Relaxed surfaces of SnBi2Te4 (R-3m)

Miller indices refer to the conventional cell with roughly a = 4.4 Å, c = 42.1 Å. A slab's termination, or an adsorbate's site, needn't be the most stable one. Unless it was free, the lattice is the bulk crystal's, which may come from another functional.

A (0001) slab (2 Bi, 1 Sn and 4 Te atoms), relaxed in r2SCAN+rVV10:
7
Lattice="4.4163 0 0 -2.2081 3.8246 0 0 0 25.648" pbc="T T F"
Te 0 0 7.241
Bi 0 2.55 8.92
Te 2.208 1.275 10.984
Sn 0 0 12.824
Te 0 2.55 14.664
Bi 2.208 1.275 16.728
Te 0 0 18.407
